Relaxed structures: P4/mmm CoPt(101) on P63/mmc Ti2GaC(0001)

2 cells of CoPt(101) on 3 of Ti2GaC(0001), with [11-1] along [1-100]; the film is strained by +0.5% and −0.7% in the plane and +0.1% along its normal. The learned potential PET-MAD placed the film on the substrate, for up to three pairs of terminations. DFT then relaxed up to 6 Å on each side of the interface, with the rest of the substrate held and the rest of the film rigid, and the same atoms of each slab alone.

The interface (6 C, 12 Co, 6 Ga, 12 Pt and 12 Ti atoms), relaxed in r2SCAN+rVV10:
48
Lattice="0 5.3077 0 -4.5966 -2.6538 0 0 0 38.4" pbc="T T F"
Ga -4.595 -0.885 7.167
Ga -3.063 1.769 7.167
Ga -1.531 4.423 7.167
Ti -3.066 -1.769 9.293
Ti -1.534 0.885 9.293
Ti -0.002 3.539 9.293
C -3.067 -0.001 10.449
C -0.002 -0.001 10.449
C -1.534 2.653 10.449
Ti -1.535 -0.884 11.59
Ti -3.067 1.769 11.59
Ti -0.002 1.769 11.59
Ga -3.064 -1.769 13.748
Ga -1.532 0.885 13.748
Ga 0 3.538 13.748
Ti -4.589 -0.889 15.893
Ti -1.526 -0.878 15.907
Ti -3.07 1.764 15.91
C -3.056 0.012 17.049
C -1.535 2.654 17.007
C 0 5.295 17.056
Ti -3.077 -1.747 18.175
Ti -1.502 0.922 18.218
Ti -0.028 3.484 18.227
Pt -4.305 -1.132 20.34
Pt -1.963 2.819 20.354
Co -2.024 0.111 20.518
Co -4.283 1.525 20.564
Co -2.763 -1.155 22.614
Pt -0.445 0.216 22.637
Pt -2.739 1.536 22.636
Co -0.446 2.859 22.6
Pt -3.54 0.153 24.775
Co -1.246 1.472 24.803
Co -3.545 2.799 24.804
Pt -1.242 4.133 24.775
Pt -4.311 -1.177 26.949
Co -2.013 0.15 26.949
Co -4.311 1.477 26.949
Pt -2.013 2.804 26.949
Co -2.797 -1.209 29.119
Pt -0.499 0.118 29.119
Pt -2.797 1.445 29.119
Co -0.499 2.772 29.119
Pt -3.582 0.086 31.289
Co -1.283 1.413 31.289
Co -3.582 2.74 31.289
Pt -1.283 4.066 31.289

The strained slab of P4/mmm CoPt(101) alone (12 Co and 12 Pt atoms), relaxed in r2SCAN+rVV10:
24
Lattice="0 5.3077 0 -4.5966 -2.6538 0 0 0 24" pbc="T T F"
Pt -4.259 -1.086 6.586
Co -4.287 1.516 6.636
Pt -1.958 2.893 6.586
Co -1.995 0.177 6.671
Co -2.779 -1.179 8.728
Co -0.484 2.796 8.741
Pt -0.465 0.165 8.772
Pt -2.772 1.497 8.772
Pt -3.552 0.134 10.918
Co -1.255 1.46 10.92
Co -3.556 2.782 10.927
Pt -1.255 4.116 10.918
Pt -4.332 -1.215 13.085
Co -2.033 0.112 13.085
Co -4.332 1.439 13.085
Pt -2.033 2.766 13.085
Co -2.818 -1.247 15.255
Pt -0.519 0.08 15.255
Pt -2.818 1.407 15.255
Co -0.519 2.734 15.255
Pt -3.602 0.048 17.426
Co -1.304 1.375 17.426
Co -3.602 2.702 17.426
Pt -1.304 4.029 17.426
